Relaxed surfaces of HfThC2 (R-3m)

Miller indices refer to the conventional cell with roughly a = 3.5 Å, c = 17.5 Å. A slab's termination, or an adsorbate's site, needn't be the most stable one. Unless it was free, the lattice is the bulk crystal's, which may come from another functional.

A (10-14) slab (12 C, 6 Hf and 6 Th atoms), relaxed in r2SCAN:
24
Lattice="3.5181 0 0 0 7.1331 0 0 0 28.3395" pbc="T T F"
Th 1.759 1.775 7.793
C 0 3.729 7.974
C 0 7.032 8.078
Hf 1.759 5.427 8.153
C 1.759 5.505 10.336
Hf 0 0.035 10.392
C 1.759 1.653 10.373
Th 0 3.516 10.437
C 0 0.121 12.799
Hf 1.759 1.74 12.94
Th 1.759 5.324 12.908
C 0 3.383 13.036
C 1.759 1.822 15.304
Hf 0 3.465 15.399
Th 0 7.015 15.432
C 1.759 5.084 15.54
Th 1.759 1.69 17.902
Hf 1.759 5.17 17.947
C 0 3.553 17.967
C 0 6.833 18.004
Hf 0 6.912 20.187
C 1.759 5.307 20.261
C 1.759 1.476 20.365
Th 0 3.43 20.547

A (11-23) slab (28 C, 14 Hf and 14 Th atoms), relaxed in r2SCAN:
56
Lattice="7.9535 0 0 0.1726 9.3799 0 0 0 27.4141" pbc="T T F"
Hf 0.331 9.134 8.13
Th 1.68 3.861 8.477
C 2.308 8.571 8.461
Th 4.766 8.058 8.602
C 7.842 1.829 8.892
C 7.336 3.093 9.026
C 7.43 7.553 9.235
C 3.484 2.818 9.36
Hf 5.456 2.062 9.786
C 4.015 6.225 9.822
Hf 1.716 6.885 9.813
Th 6.535 5.328 10.101
Th 2.402 0.836 10.306
C 4.854 0.068 10.67
C 1.171 4.839 10.653
Hf 3.321 4.06 11.328
Hf 7.271 8.6 11.337
C 5.526 3.256 11.566
C 1.608 7.992 11.644
Th 0.113 2.763 11.951
Th 4.161 7.4 12.063
C 6.664 6.811 12.427
C 2.55 2.189 12.502
Hf 0.944 6.056 12.881
Hf 4.841 1.366 12.952
C 7.08 0.645 13.259
C 3.199 5.263 13.266
Th 1.598 0.064 13.731
Th 5.75 4.712 13.683
C 4.321 8.893 14.148
C 0.268 4.131 14.155
Hf 2.507 3.409 14.462
Hf 6.577 8.099 14.533
C 4.799 2.587 14.912
C 0.857 7.345 14.987
Th 3.359 6.756 15.351
Th 7.236 2.012 15.464
C 1.822 1.52 15.848
C 5.913 6.164 15.77
Hf 4.027 0.716 16.086
Hf 0.25 5.556 16.077
C 2.494 4.708 16.744
C 6.349 9.317 16.761
Th 4.946 3.94 17.108
Th 0.986 8.828 17.313
Hf 1.892 2.714 17.628
Hf 5.805 7.27 17.601
C 3.506 7.93 17.592
C 3.864 1.958 18.054
C 8.044 6.603 18.179
C 7.966 1.683 18.388
C 7.46 2.947 18.522
Th 2.754 6.098 18.812
Th 5.668 0.914 18.937
C 5.213 5.585 18.953
Hf 7.19 5.021 19.285

A (01-18) slab (28 C, 14 Hf and 14 Th atoms), relaxed in r2SCAN with the first 26 atoms held:
56
Lattice="7.0362 0 0 0 10.0195 0 0 0 28.1007" pbc="T T F"
C 0 2.678 11.376
C 3.518 2.678 11.376
Hf 0 0.274 11.517
Hf 3.518 0.274 11.517
Th 0 5.284 11.517
Th 3.518 5.284 11.517
C 0 7.89 11.657
C 3.518 7.89 11.657
C 1.759 0.207 13.159
C 5.277 0.207 13.159
Th 1.759 2.813 13.299
Th 5.277 2.813 13.299
Hf 1.759 7.823 13.299
Hf 5.277 7.823 13.299
C 1.759 5.42 13.44
C 5.277 5.42 13.44
C 0 7.756 14.942
C 3.518 7.756 14.942
Th 0 0.343 15.082
Th 3.518 0.343 15.082
Hf 0 5.352 15.082
Hf 3.518 5.352 15.082
C 0 2.949 15.223
C 3.518 2.949 15.223
C 1.759 5.285 16.725
C 5.277 5.285 16.725
Th 0 0.47 7.946
Th 3.516 0.547 7.979
C 0.001 7.276 8.139
C 0.001 2.752 8.245
Hf 3.519 4.784 8.167
Hf 0 5.034 8.19
C 3.518 2.738 8.308
C 1.809 5.039 9.47
C 5.228 5.041 9.471
C 1.759 0.351 9.661
C 5.277 0.354 9.657
Th 1.748 7.772 9.709
Th 5.289 7.769 9.71
Hf 1.71 2.708 9.791
Hf 5.325 2.707 9.79
Hf 1.726 2.936 16.745
Hf 5.299 2.9 16.796
Th 1.781 7.869 16.83
Th 5.306 7.852 16.84
C 1.744 0.646 16.947
C 5.244 0.528 17.213
C 0.014 2.874 18.319
C 3.486 2.941 18.297
Hf 0.091 0.716 18.423
Hf 3.39 0.81 18.438
Th 3.51 5.119 18.513
Th 7.026 5.167 18.559
C 6.921 7.991 18.785
C 0.933 8.613 19.337
C 1.976 9.406 19.438

A (10-11) slab (20 C, 10 Hf and 10 Th atoms), relaxed in r2SCAN with the first 16 atoms held:
40
Lattice="6.2052 0 0 1.9946 6.7476 0 0 0 29.9094" pbc="T T F"
Hf 0.997 1.539 12.313
Hf 1.995 4.913 12.313
C 2.883 2.816 13.093
C 3.881 6.19 13.093
Th 4.1 0.622 13.814
Th 5.097 3.996 13.814
C 6.314 1.802 14.535
C 7.311 5.176 14.535
Hf 1.995 3.079 15.315
Hf 2.992 6.453 15.315
C 2.883 0.982 16.095
C 3.881 4.356 16.095
Th 5.097 2.162 16.816
Th 6.095 5.536 16.816
C 1.106 3.342 17.537
C 2.103 6.716 17.537
Th 3.307 0.857 7.742
Th 4.305 4.23 7.742
C 5.185 2.137 8.518
C 6.18 5.512 8.519
Hf 6.195 0.001 9.463
Hf 7.192 3.375 9.464
C 1.927 1.264 9.827
C 2.925 4.638 9.827
Th 4.077 2.462 10.832
Th 5.075 5.836 10.834
C 6.376 3.617 11.45
C 5.376 0.243 11.45
Hf 1.986 1.227 18.187
Hf 3.004 4.605 18.16
C 3.967 2.593 19.061
C 4.909 5.894 19.131
Th 6.098 3.665 19.814
Th 5.229 0.356 20.026
C 1.203 1.572 20.364
C 2.052 4.736 20.393
Hf 2.939 2.697 20.987
Hf 4.167 6.519 21.121
C 2.558 5.072 21.543
C 3.742 0.947 21.752
